Relaxed structures from a DFT study of As on N's site in Si3N4 (P63/m)

They can include metastable forms and reference structures, such as a clean host or a free molecule. Learned potentials proposed many of the starting structures, and made any amorphous part.

A periodic cell (AsN95Si72, charge -1, net moment 1 μB), relaxed in HSE06:
168
Lattice="0 -13.173 0 11.4082 -6.5865 0 -3.8027 6.5865 11.6245" pbc="T T T"
N 8.626 -15.31 0.71
Si 5.387 -14.685 0.748
Si 10.035 -14.334 0.725
Si 2.346 -14.222 0.717
N 5.197 -12.945 0.724
N 1.421 -11.152 0.708
N 8.961 -11.241 0.731
Si -0.181 -10.497 0.732
Si 7.397 -10.515 0.733
N 0.017 -8.776 0.724
N 4.832 -8.769 0.714
N 7.636 -8.808 0.724
Si 1.603 -8.094 0.73
Si 9.211 -8.092 0.725
Si 6.262 -7.783 0.724
N 1.415 -6.364 0.729
N 9.03 -6.379 0.719
Si 3.353 -3.724 0.708
N 1.007 -2.168 0.719
N 3.718 -2.042 0.716
As 5.455 -4.285 0.973
N 10.489 -17.646 2.168
Si 7.834 -15.859 2.193
N 6.29 -14.993 2.206
N 10.029 -13.388 2.181
N 2.329 -13.327 2.19
Si 5.179 -12.013 2.18
Si 9.799 -11.679 2.179
Si 2.212 -11.604 2.179
N 3.811 -10.961 2.179
N 6.587 -11.002 2.187
Si 4.03 -9.25 2.186
N 10.039 -8.56 2.176
N 2.44 -8.549 2.185
N 6.218 -6.957 2.241
Si 1.338 -5.424 2.192
Si 8.967 -5.379 2.178
N -0.039 -4.391 2.177
N 2.638 -4.282 2.222
N 7.743 -4.314 2.23
Si 0.206 -2.681 2.179
Si 4.894 -5.854 2.383
Si 5.411 -14.658 3.632
Si 10.033 -14.327 3.643
N 5.175 -12.942 3.645
N 8.968 -11.261 3.635
N 1.398 -11.158 3.639
Si -0.207 -10.499 3.62
Si 7.405 -10.545 3.644
N 0.007 -8.779 3.637
Si 1.595 -8.104 3.637
Si 9.221 -8.101 3.633
N 1.412 -6.373 3.644
N 9.024 -6.395 3.624
N 1.013 -2.165 3.63
N 3.808 -2.169 3.627
Si 2.412 -1.134 3.619
N 8.622 -15.292 3.661
N 4.835 -8.803 3.666
N 7.662 -8.848 3.67
Si 6.287 -7.85 3.69
Si 3.492 -3.858 3.691
N 4.929 -4.819 3.788
Si 5.171 -12.016 5.099
Si 2.211 -11.65 5.071
N 3.796 -10.979 5.107
N 6.583 -11.012 5.097
Si 4.007 -9.269 5.107
N 2.432 -8.547 5.094
N -1.378 -6.792 5.1
N 6.237 -6.839 5.103
Si 1.346 -5.427 5.104
Si 8.956 -5.433 5.055
Si -1.601 -5.081 5.088
Si 5.984 -5.115 5.095
N -0.027 -4.388 5.08
N 7.563 -4.399 5.1
N 2.674 -4.329 5.144
Si 0.213 -2.676 5.085
Si 7.808 -2.684 5.071
N -1.365 -1.971 5.092
N 6.218 -1.976 5.084
N 2.388 -0.203 5.078
N -1.04 2.18 5.068
N 8.619 -15.355 6.534
N 5.21 -12.977 6.543
N 1.357 -11.212 6.505
N 8.971 -11.216 6.535
Si -0.229 -10.505 6.519
Si 7.392 -10.506 6.545
N -0.003 -8.791 6.541
Si 1.585 -8.111 6.544
Si 9.199 -8.101 6.535
Si -1.384 -7.751 6.539
N 1.4 -6.386 6.548
N 9.01 -6.378 6.527
N 1.013 -2.168 6.536
N 3.802 -2.205 6.536
Si 5.392 -1.53 6.536
Si 2.425 -1.164 6.521
N 4.823 -8.767 6.553
N 7.613 -8.795 6.557
Si 6.234 -7.756 6.561
N 5.153 -4.648 6.56
Si 3.577 -3.919 6.559
Si 2.205 1.506 7.932
Si 5.18 -12.025 7.994
N 3.795 -10.986 7.959
N 6.581 -10.998 7.996
Si 4.011 -9.267 8
N 2.424 -8.559 7.996
N -1.413 -6.794 7.989
N 6.211 -6.795 7.999
Si 1.372 -5.434 7.997
Si -1.592 -5.068 7.98
Si 6.01 -5.074 7.998
N -0.004 -4.39 7.974
N 2.773 -4.418 8.01
N 7.6 -4.395 8.001
Si 0.207 -2.674 7.982
Si 7.816 -2.681 7.983
N -1.372 -1.961 7.99
N 6.229 -1.988 7.983
N 2.41 -0.219 7.971
Si -2.426 1.154 7.98
N -1.026 2.176 7.978
Si 7.401 -10.49 9.44
N -0.003 -8.782 9.449
N 7.608 -8.778 9.446
N 4.821 -8.742 9.438
Si -1.391 -7.738 9.443
Si 6.229 -7.739 9.449
N 1.392 -6.379 9.448
N -2.415 -4.579 9.419
N 1.021 -2.181 9.429
N 3.817 -2.221 9.421
Si -2.21 -1.517 9.443
Si 5.403 -1.532 9.437
Si 2.439 -1.191 9.412
N -2.397 0.206 9.438
N 5.24 0.189 9.436
N 1.365 1.933 9.37
Si -0.216 2.67 9.436
N -2.795 4.418 9.437
Si 1.589 -8.103 9.451
N 5.169 -4.64 9.452
Si 3.593 -3.929 9.451
Si 2.327 1.451 10.731
N 3.891 -10.978 10.752
Si 5.238 -12.026 10.893
N 6.638 -11.009 10.899
Si 4.026 -9.254 10.899
N 2.434 -8.53 10.896
N 6.224 -6.792 10.897
N -1.475 -6.746 10.866
Si 1.377 -5.427 10.9
Si 5.998 -5.08 10.904
Si -1.587 -5.025 10.873
N 0.008 -4.377 10.873
N 2.783 -4.412 10.902
N 7.573 -4.389 10.906
Si 0.216 -2.666 10.888
Si 7.808 -2.679 10.887
N -1.363 -1.951 10.896
N 6.229 -1.976 10.892
N 2.446 -0.264 10.866
Si -2.463 1.157 10.885
N -1.134 2.254 10.852

A periodic cell (AsN95Si72, charge -2), relaxed in HSE06:
168
Lattice="0 -13.173 0 11.4082 -6.5865 0 -3.8027 6.5865 11.6245" pbc="T T T"
N 8.673 -15.399 0.722
Si 5.499 -14.675 0.706
Si 10.041 -14.337 0.724
N 5.29 -12.952 0.727
N 8.945 -11.272 0.738
N 1.391 -11.205 0.732
Si -0.203 -10.518 0.729
Si 7.393 -10.507 0.736
N 0.01 -8.796 0.733
N 4.831 -8.722 0.732
Si 1.589 -8.088 0.74
Si 6.286 -7.759 0.741
N 9.088 -6.47 0.733
N 1.414 -6.37 0.733
N 5.196 -4.624 0.718
Si 3.606 -3.884 0.725
N 3.941 -2.191 0.709
Si 2.569 -14.318 0.762
N 7.62 -8.819 0.804
Si 9.333 -8.291 0.765
N 1.284 -2.215 0.865
Si 0.079 -2.623 2.054
N 10.399 -17.61 2.185
Si 7.853 -15.883 2.168
N 6.289 -15.136 2.169
N 10.002 -13.393 2.177
N 2.476 -13.348 2.209
Si 5.193 -12.009 2.177
Si 9.822 -11.659 2.184
Si 2.232 -11.65 2.187
N 3.816 -10.958 2.167
N 6.579 -10.986 2.199
Si 4.02 -9.243 2.169
N 2.429 -8.553 2.183
N 6.211 -6.792 2.188
Si 9.005 -5.494 2.171
Si 1.37 -5.404 2.181
Si 6.025 -5.071 2.173
N -0.011 -4.398 2.228
N 2.814 -4.439 2.168
N 7.628 -4.421 2.165
N 9.95 -8.504 2.397
N 8.644 -15.364 3.617
Si 5.381 -14.692 3.582
Si 10.036 -14.33 3.628
N 5.218 -12.964 3.619
N 1.377 -11.194 3.631
N 8.961 -11.221 3.64
Si -0.213 -10.503 3.634
Si 7.39 -10.491 3.645
N 0.005 -8.787 3.635
N 4.803 -8.742 3.629
Si 1.593 -8.1 3.631
Si 6.208 -7.73 3.643
N 1.408 -6.382 3.628
N 5.185 -4.605 3.623
Si 3.588 -3.908 3.613
N 0.964 -2.158 3.632
N 3.79 -2.192 3.594
Si 2.37 -1.176 3.619
N 7.56 -8.777 3.72
N 8.965 -6.346 3.69
Si 9.131 -8.065 3.765
N 6.204 -1.966 5.029
Si 5.18 -12.019 5.072
Si 2.206 -11.655 5.08
N 3.799 -10.976 5.069
N 6.582 -11.002 5.099
Si 4.011 -9.263 5.073
N 2.429 -8.556 5.083
N -1.401 -6.793 5.074
N 6.185 -6.775 5.093
Si 1.368 -5.422 5.07
Si 8.966 -5.394 5.116
Si -1.594 -5.066 5.084
Si 6.002 -5.05 5.085
N -0.012 -4.382 5.106
N 2.777 -4.418 5.06
N 7.586 -4.356 5.103
Si 0.182 -2.651 5.068
Si 7.801 -2.643 5.054
N 2.373 -0.197 5.075
N -1.02 2.187 5.099
N -1.41 -1.962 5.175
N 3.729 -2.198 6.449
Si 5.311 -1.532 6.447
N 8.598 -15.299 6.495
N 5.192 -12.973 6.513
N 1.376 -11.188 6.538
N 8.976 -11.21 6.545
Si -0.209 -10.485 6.548
Si 7.394 -10.498 6.548
N 0.011 -8.777 6.542
N 4.84 -8.777 6.515
Si 1.603 -8.094 6.533
Si -1.367 -7.726 6.542
Si 6.224 -7.736 6.537
N 1.429 -6.373 6.521
N 5.145 -4.632 6.529
Si 3.564 -3.915 6.518
N 0.976 -2.148 6.542
Si 2.375 -1.145 6.518
N 7.597 -8.777 6.577
Si 9.18 -8.082 6.598
N 9.002 -6.353 6.57
N -1.168 -6.712 7.931
Si 7.688 -2.658 7.897
N 6.046 -2.091 7.857
Si 5.187 -12.037 7.98
N 3.812 -10.983 7.968
N 6.596 -11.017 7.998
Si 4.051 -9.279 7.969
N 2.492 -8.529 7.964
N 6.188 -6.8 7.992
Si 1.367 -5.424 7.973
Si 5.984 -5.071 7.99
Si -1.554 -5.032 7.983
N 2.771 -4.423 7.97
N 7.576 -4.388 7.972
N 0.02 -4.342 8.005
Si 0.196 -2.634 7.999
N -1.393 -1.952 8.032
N 2.373 -0.192 7.972
Si -2.437 1.188 8.019
Si 2.218 1.525 7.985
N -1.023 2.212 8.011
N 3.687 -2.214 9.337
Si 5.278 -1.565 9.337
N 0.15 -8.788 9.441
N 4.865 -8.811 9.423
Si 1.716 -8.092 9.439
Si 6.238 -7.755 9.442
N 1.427 -6.374 9.438
N 5.131 -4.67 9.437
Si 3.567 -3.922 9.431
N 0.966 -2.103 9.448
Si 2.384 -1.136 9.429
N 5.18 0.175 9.406
N 1.398 1.958 9.449
Si 7.416 -10.525 9.454
N 7.617 -8.797 9.462
Si -1.051 -7.579 9.464
N -2.39 -4.621 9.455
Si -2.217 -1.498 9.478
N -2.402 0.228 9.464
Si -0.181 2.688 9.459
As 8.255 -1.439 9.625
N 5.92 -2.15 10.759
N 3.843 -11.025 10.898
N 6.602 -11.036 10.897
Si 4.086 -9.317 10.888
N 2.546 -8.529 10.884
N 6.182 -6.817 10.891
Si 1.38 -5.415 10.902
Si 5.996 -5.079 10.899
Si -1.529 -5.028 10.922
N 2.78 -4.4 10.895
N 7.574 -4.413 10.929
N 0.039 -4.325 10.898
Si 0.219 -2.619 10.909
N -1.379 -1.951 10.921
N 2.423 -0.22 10.903
Si 5.215 1.064 10.906
Si -2.439 1.2 10.916
Si 2.238 1.501 10.904
N -1.003 2.195 10.894
N -1.085 -6.691 10.983
Si 7.51 -2.687 11.372

A periodic cell (AsN95Si72, charge -3, net moment 1 μB), relaxed in HSE06:
168
Lattice="0 -13.173 0 11.4082 -6.5865 0 -3.8027 6.5865 11.6245" pbc="T T T"
N 8.629 -15.307 0.706
Si 5.403 -14.8 0.743
Si 10.035 -14.33 0.724
Si 2.352 -14.242 0.718
N 5.195 -12.996 0.717
N 1.417 -11.16 0.701
N 8.959 -11.246 0.724
Si -0.18 -10.496 0.732
Si 7.39 -10.518 0.723
N 0.018 -8.773 0.721
N 4.851 -8.798 0.707
N 7.636 -8.821 0.684
Si 1.611 -8.095 0.735
Si 9.201 -8.101 0.725
Si 6.268 -7.758 0.722
N 1.403 -6.365 0.731
N 9.054 -6.383 0.718
Si 3.418 -3.774 0.73
N 0.976 -2.138 0.717
N 3.71 -2.07 0.707
As 5.489 -4.328 1.101
N 10.504 -17.65 2.169
Si 7.838 -15.848 2.198
N 6.321 -14.954 2.233
N 10.02 -13.384 2.181
N 2.32 -13.331 2.184
Si 5.181 -12.04 2.161
Si 9.79 -11.671 2.181
Si 2.214 -11.607 2.175
N 3.811 -10.982 2.157
N 6.59 -11.022 2.174
Si 4.044 -9.264 2.183
N 2.422 -8.608 2.18
N 10.019 -8.573 2.182
N 6.303 -6.929 2.179
Si 1.358 -5.41 2.192
Si 8.974 -5.388 2.184
N -0.047 -4.392 2.174
N 2.586 -4.207 2.228
Si 0.2 -2.681 2.179
N 7.785 -4.297 2.254
Si 4.653 -6.138 2.523
Si 5.41 -14.653 3.636
Si 10.043 -14.32 3.644
N 5.167 -12.937 3.65
N 1.4 -11.164 3.643
N 8.95 -11.239 3.633
Si -0.201 -10.495 3.621
Si 7.373 -10.503 3.638
N 0.017 -8.773 3.639
Si 1.613 -8.097 3.625
Si 9.181 -8.105 3.634
Si 6.199 -7.767 3.641
N 1.382 -6.371 3.639
N 9.052 -6.391 3.633
N 0.991 -2.141 3.633
N 3.801 -2.142 3.632
Si 2.404 -1.13 3.616
N 8.634 -15.282 3.67
N 4.896 -8.951 3.661
N 7.615 -8.813 3.682
Si 3.529 -3.849 3.668
N 4.97 -4.725 3.771
Si 5.169 -12.016 5.098
Si 2.205 -11.653 5.08
N 3.787 -10.992 5.129
N 6.586 -11.023 5.104
Si 4.026 -9.287 5.093
N 2.45 -8.543 5.082
N -1.381 -6.781 5.101
N 6.262 -6.811 5.118
Si 1.35 -5.413 5.087
Si 8.955 -5.425 5.057
Si -1.61 -5.067 5.079
Si 5.972 -5.09 5.063
N -0.032 -4.379 5.075
N 7.572 -4.387 5.114
N 2.674 -4.318 5.129
Si 0.201 -2.666 5.08
Si 7.812 -2.678 5.072
N -1.383 -1.976 5.093
N 6.228 -1.957 5.094
N 2.373 -0.202 5.08
N -1.034 2.189 5.073
N 8.625 -15.346 6.539
N 5.207 -12.975 6.549
N 1.356 -11.208 6.517
N 8.969 -11.213 6.536
Si -0.226 -10.497 6.526
Si 7.388 -10.502 6.544
N 0.005 -8.78 6.536
N 4.834 -8.77 6.544
Si 1.598 -8.102 6.526
Si 9.194 -8.097 6.536
Si -1.379 -7.743 6.537
Si 6.24 -7.743 6.544
N 1.399 -6.377 6.534
N 9.026 -6.372 6.534
Si 3.583 -3.921 6.54
N 1.005 -2.161 6.534
N 3.8 -2.201 6.534
Si 5.391 -1.528 6.537
Si 2.422 -1.163 6.519
N 7.613 -8.794 6.569
N 5.159 -4.636 6.564
Si 5.177 -12.024 7.998
N 3.796 -10.982 7.965
N 6.583 -11.001 7.999
Si 4.019 -9.263 7.992
N 2.435 -8.547 7.977
N -1.412 -6.791 7.989
N 6.212 -6.794 8
Si 1.37 -5.427 7.985
Si -1.593 -5.065 7.978
Si 6.011 -5.073 7.992
N -0.007 -4.385 7.965
N 2.773 -4.416 7.998
N 7.604 -4.392 8.006
Si 0.205 -2.67 7.98
Si 7.818 -2.678 7.985
N -1.373 -1.958 7.992
N 6.23 -1.984 7.985
N 2.406 -0.217 7.966
Si -2.419 1.16 7.985
Si 2.205 1.509 7.951
N -1.024 2.188 7.986
Si 7.4 -10.489 9.443
N 0.007 -8.777 9.44
N 4.835 -8.754 9.431
N 7.614 -8.777 9.449
Si 1.601 -8.091 9.435
Si -1.382 -7.74 9.444
Si 6.231 -7.74 9.446
N 1.376 -6.373 9.427
N -2.416 -4.583 9.419
N 5.17 -4.638 9.449
Si 3.589 -3.932 9.445
N 1.021 -2.186 9.425
N 3.81 -2.221 9.41
Si -2.205 -1.514 9.448
Si 5.395 -1.533 9.438
Si 2.433 -1.181 9.415
N -2.392 0.208 9.441
N 5.24 0.189 9.438
N 1.367 1.937 9.382
N -2.792 4.421 9.437
Si -0.206 2.672 9.453
N 3.883 -10.978 10.761
N 2.434 -0.253 10.849
Si 2.286 1.481 10.808
Si 5.225 -12.023 10.898
N 6.633 -11.007 10.898
Si 4.021 -9.259 10.897
N 2.472 -8.477 10.851
N -1.471 -6.753 10.866
N 6.226 -6.791 10.892
Si 1.376 -5.458 10.907
Si 6 -5.078 10.902
Si -1.583 -5.033 10.873
N 0.011 -4.39 10.866
N 2.782 -4.434 10.891
N 7.576 -4.387 10.902
Si 0.227 -2.677 10.893
Si 7.806 -2.674 10.889
N -1.358 -1.956 10.896
N 6.224 -1.982 10.886
Si -2.454 1.162 10.893
N -1.127 2.251 10.86

A periodic cell (AsN95Si72, charge -2), relaxed in HSE06:
168
Lattice="0 -13.173 0 11.4082 -6.5865 0 -3.8027 6.5865 11.6245" pbc="T T T"
Si 8.943 -7.878 0.261
Si 11.129 -17.049 0.716
N 8.631 -15.355 0.72
Si 5.414 -14.715 0.711
Si 10.021 -14.31 0.731
N 5.228 -12.983 0.71
N 1.353 -11.152 0.731
N 8.968 -11.232 0.721
Si 7.403 -10.5 0.725
N 4.779 -8.781 0.734
N 7.535 -8.793 0.707
N -0.001 -8.748 0.718
Si 1.594 -8.124 0.735
Si 6.169 -7.755 0.714
N 1.474 -6.4 0.733
N 5.207 -4.605 0.731
Si 3.617 -3.912 0.735
N 0.989 -2.213 0.734
N 3.804 -2.193 0.727
Si 2.39 -1.177 0.736
As 10.526 -6.617 1.111
Si 7.854 -15.867 2.178
N 6.255 -15.161 2.163
N 2.405 -13.381 2.181
N 9.998 -13.361 2.181
Si 5.181 -12.022 2.157
Si 2.179 -11.654 2.177
Si 9.835 -11.6 2.188
N 3.787 -10.994 2.175
N 6.578 -10.997 2.171
Si 4 -9.279 2.189
N 2.421 -8.569 2.199
N 6.187 -6.8 2.169
Si 1.432 -5.456 2.181
Si 6.042 -5.072 2.18
N 0.059 -4.461 2.172
N 2.823 -4.421 2.183
N 7.639 -4.419 2.2
Si 0.18 -2.733 2.236
N 10.335 -17.307 2.273
Si 9.098 -5.384 2.303
N 10 -8.93 2.42
N 8.627 -15.321 3.641
Si 5.418 -14.692 3.603
Si 10.031 -14.296 3.636
N 5.224 -12.968 3.606
N 1.363 -11.189 3.643
Si 7.402 -10.496 3.62
N 4.818 -8.759 3.629
Si 6.236 -7.746 3.631
N 1.471 -6.372 3.646
N 5.2 -4.609 3.633
Si 3.612 -3.905 3.634
N 3.829 -2.189 3.623
Si 2.435 -1.161 3.634
N 8.945 -11.277 3.653
Si -0.196 -10.413 3.686
N 7.594 -8.785 3.662
N 0.03 -8.712 3.707
Si 9.223 -8.154 3.65
Si 1.619 -8.085 3.656
N 9.011 -6.389 3.738
N 1.075 -2.211 3.656
Si 5.193 -12.008 5.05
Si 2.211 -11.649 5.086
N 3.805 -10.975 5.069
N 6.582 -10.977 5.072
Si 4.028 -9.261 5.087
N 2.447 -8.556 5.103
N -1.396 -6.787 5.108
N 6.187 -6.783 5.083
Si 1.39 -5.416 5.085
Si 9 -5.425 5.144
Si -1.595 -5.068 5.091
Si 6.026 -5.058 5.088
N 0 -4.389 5.083
N 2.8 -4.407 5.086
N 7.616 -4.378 5.113
Si 0.203 -2.665 5.083
Si 7.83 -2.664 5.086
N 6.244 -1.966 5.052
N 2.394 -0.2 5.086
N -1.013 2.209 5.126
N -1.364 -1.951 5.158
N 8.638 -15.345 6.541
N 5.223 -12.957 6.483
N 1.385 -11.196 6.546
N 8.979 -11.2 6.542
Si 7.406 -10.466 6.514
N 4.833 -8.757 6.535
N 7.619 -8.754 6.533
Si 1.604 -8.101 6.548
Si 6.233 -7.731 6.536
N 1.418 -6.376 6.536
N 5.18 -4.612 6.537
Si 3.597 -3.902 6.538
N 1.027 -2.188 6.548
N 3.804 -2.185 6.514
Si 5.398 -1.508 6.486
Si 2.416 -1.154 6.537
Si -0.199 -10.488 6.57
N 0.015 -8.774 6.574
Si 9.211 -8.084 6.572
Si -1.37 -7.739 6.551
N 9.026 -6.36 6.599
Si 5.228 -11.993 7.931
N 6.592 -10.933 7.949
N 6.225 -2 7.903
N 3.818 -10.977 7.968
Si 4.029 -9.264 7.989
N 2.442 -8.555 7.993
N -1.413 -6.793 8.006
N 6.189 -6.787 7.989
Si 1.382 -5.435 7.991
Si -1.607 -5.067 8
Si 6.011 -5.063 7.994
N -0.007 -4.404 7.992
N 2.781 -4.41 7.983
N 7.606 -4.389 8.012
Si 0.208 -2.689 7.991
Si 7.811 -2.672 7.986
N -1.366 -1.97 8.017
N 2.373 -0.203 7.991
Si -2.413 1.171 8.035
Si 2.229 1.524 7.996
N -1.006 2.187 8.021
Si 5.385 -1.513 9.343
N 5.345 0.209 9.298
Si 7.37 -10.459 9.432
N 4.825 -8.773 9.441
N 7.616 -8.747 9.419
Si 6.219 -7.737 9.446
N 1.422 -6.392 9.442
N -2.45 -4.613 9.444
N 5.156 -4.645 9.435
Si 3.588 -3.906 9.44
N 1.009 -2.21 9.446
N 3.778 -2.186 9.393
Si 2.39 -1.163 9.439
N 1.401 1.991 9.448
N -2.788 4.402 9.445
N 0.008 -8.774 9.464
Si 1.613 -8.121 9.454
Si -1.391 -7.747 9.459
Si -2.204 -1.513 9.458
N -2.364 0.211 9.471
Si -0.19 2.682 9.466
N 6.158 -2.162 10.716
N 6.517 -10.875 10.844
N 3.849 -11.086 10.92
Si 4.062 -9.358 10.898
N 2.457 -8.608 10.892
N -1.439 -6.796 10.912
N 6.187 -6.79 10.893
Si 1.381 -5.439 10.891
Si -1.626 -5.064 10.907
Si 6.008 -5.062 10.896
N -0.015 -4.415 10.897
N 2.778 -4.412 10.89
N 7.617 -4.426 10.905
Si 0.196 -2.699 10.899
Si 7.775 -2.704 10.893
N -1.38 -1.99 10.903
N 2.263 -0.227 10.885
Si 5.256 0.936 10.926
Si -2.4 1.148 10.923
Si 2.234 1.499 10.901
N -0.996 2.172 10.912

A periodic cell (AsN95Si72, charge -3, net moment 1 μB), relaxed in HSE06:
168
Lattice="0 -13.173 0 11.4082 -6.5865 0 -3.8027 6.5865 11.6245" pbc="T T T"
Si 9.127 -7.832 0.347
Si 11.135 -17.078 0.748
N 8.63 -15.338 0.728
Si 5.422 -14.701 0.719
N 5.235 -12.969 0.714
N 8.962 -11.207 0.71
N 1.376 -11.145 0.739
Si 7.425 -10.441 0.722
N -0.011 -8.764 0.72
N 4.809 -8.767 0.729
N 7.613 -8.72 0.695
Si 1.584 -8.141 0.73
Si 6.209 -7.733 0.721
N 1.487 -6.418 0.722
N 5.197 -4.608 0.726
Si 3.61 -3.914 0.727
N 1.091 -2.308 0.677
N 3.825 -2.196 0.721
Si 2.416 -1.187 0.718
Si 10.024 -14.271 0.777
As 10.795 -6.848 1.431
Si 7.856 -15.864 2.189
N 6.255 -15.14 2.168
N 2.43 -13.385 2.17
N 10.021 -13.283 2.189
Si 5.196 -12.007 2.16
Si 2.194 -11.653 2.179
Si 9.847 -11.295 2.242
N 3.798 -10.985 2.178
N 6.574 -10.957 2.165
Si 4.01 -9.268 2.185
N 2.425 -8.574 2.193
N 6.176 -6.786 2.177
Si 1.441 -5.464 2.169
Si 9.081 -5.45 2.151
Si 6.041 -5.051 2.187
N 0.133 -4.424 2.15
N 2.847 -4.441 2.18
N 7.614 -4.389 2.24
Si 0.188 -2.662 2.194
N 10.305 -17.329 2.256
N 9.914 -9.311 2.48
N 8.63 -15.298 3.642
Si 5.415 -14.687 3.605
Si 10.032 -14.251 3.606
N 5.228 -12.957 3.612
N 1.352 -11.193 3.633
N 4.81 -8.75 3.635
Si 9.203 -8.2 3.595
Si 1.607 -8.096 3.648
Si 6.232 -7.736 3.636
N 1.476 -6.38 3.642
N 5.188 -4.612 3.645
Si 3.606 -3.91 3.633
N 3.825 -2.191 3.625
Si 2.432 -1.163 3.627
N 8.868 -11.344 3.718
Si 7.37 -10.511 3.652
Si -0.226 -10.421 3.663
N 7.569 -8.8 3.665
N 0.017 -8.718 3.693
N 8.946 -6.426 3.682
N 1.069 -2.204 3.655
Si 5.168 -12.013 5.067
Si 2.193 -11.652 5.077
N 3.785 -10.976 5.069
N 6.542 -10.971 5.108
Si 4.018 -9.263 5.088
N 2.436 -8.562 5.103
N -1.378 -6.797 5.121
N 6.176 -6.787 5.096
Si 8.977 -5.455 5.087
Si 1.372 -5.423 5.077
Si -1.622 -5.091 5.112
Si 6.023 -5.059 5.092
N -0.024 -4.399 5.081
N 2.784 -4.408 5.087
N 7.61 -4.382 5.111
Si 0.189 -2.676 5.066
Si 7.833 -2.666 5.072
N -1.378 -1.957 5.126
N 6.239 -1.966 5.056
N 2.394 -0.202 5.08
N -1.029 2.184 5.104
N 8.636 -15.354 6.533
N 5.199 -12.965 6.5
N 1.366 -11.211 6.538
Si -0.22 -10.507 6.55
Si 7.385 -10.486 6.546
N 4.822 -8.762 6.542
N 7.607 -8.773 6.548
Si 1.594 -8.108 6.546
Si 9.2 -8.095 6.548
Si -1.369 -7.752 6.546
Si 6.226 -7.74 6.543
N 1.411 -6.381 6.537
N 5.172 -4.621 6.544
Si 3.589 -3.91 6.536
N 1.012 -2.189 6.537
N 3.797 -2.193 6.515
Si 5.391 -1.514 6.49
Si 2.408 -1.161 6.528
N 8.959 -11.217 6.568
N 0.009 -8.793 6.571
N 9.013 -6.374 6.569
N 6.231 -1.99 7.908
Si 5.19 -12.015 7.964
N 3.797 -10.979 7.962
N 6.574 -10.975 7.986
Si 4.019 -9.269 7.997
N 2.436 -8.553 7.996
N -1.405 -6.8 8.003
N 6.193 -6.803 8.001
Si 1.377 -5.436 7.991
Si -1.609 -5.076 8.012
Si 6.005 -5.077 8.001
N -0.011 -4.403 7.998
N 2.775 -4.41 7.986
N 7.598 -4.4 8.002
Si 0.202 -2.685 7.987
Si 7.812 -2.684 7.973
N -1.381 -1.983 8.002
N 2.369 -0.209 7.982
Si -2.426 1.149 8.012
Si 2.212 1.518 7.987
N -1.021 2.171 8.006
N 5.247 0.198 9.348
N 4.823 -8.78 9.447
N 1.427 -6.384 9.447
N 5.152 -4.655 9.44
Si 3.592 -3.908 9.442
N 1.01 -2.191 9.441
N 3.789 -2.193 9.394
Si 5.395 -1.52 9.354
Si 2.41 -1.16 9.436
N 1.38 1.977 9.435
N -2.77 4.384 9.42
Si 7.352 -10.518 9.475
N 0.009 -8.782 9.457
N 7.599 -8.797 9.45
Si 1.608 -8.116 9.457
Si -1.385 -7.753 9.452
Si 6.221 -7.752 9.465
N -2.45 -4.631 9.459
Si -2.219 -1.544 9.453
N -2.378 0.184 9.452
Si -0.205 2.672 9.452
N 6.2 -2.153 10.715
N 3.811 -11.038 10.888
N 6.532 -11 10.909
Si 4.049 -9.328 10.912
N 2.453 -8.581 10.894
N -1.415 -6.798 10.902
N 6.19 -6.797 10.9
Si 1.393 -5.425 10.897
Si -1.614 -5.068 10.917
Si 6.003 -5.073 10.912
N -0.006 -4.407 10.899
N 2.776 -4.378 10.898
N 7.617 -4.448 10.882
Si 0.208 -2.69 10.899
Si 7.81 -2.733 10.868
N -1.378 -2.003 10.897
N 2.326 -0.212 10.883
Si -2.403 1.126 10.911
Si 2.22 1.519 10.894
N -0.995 2.151 10.897
Si 5.175 0.949 11.018
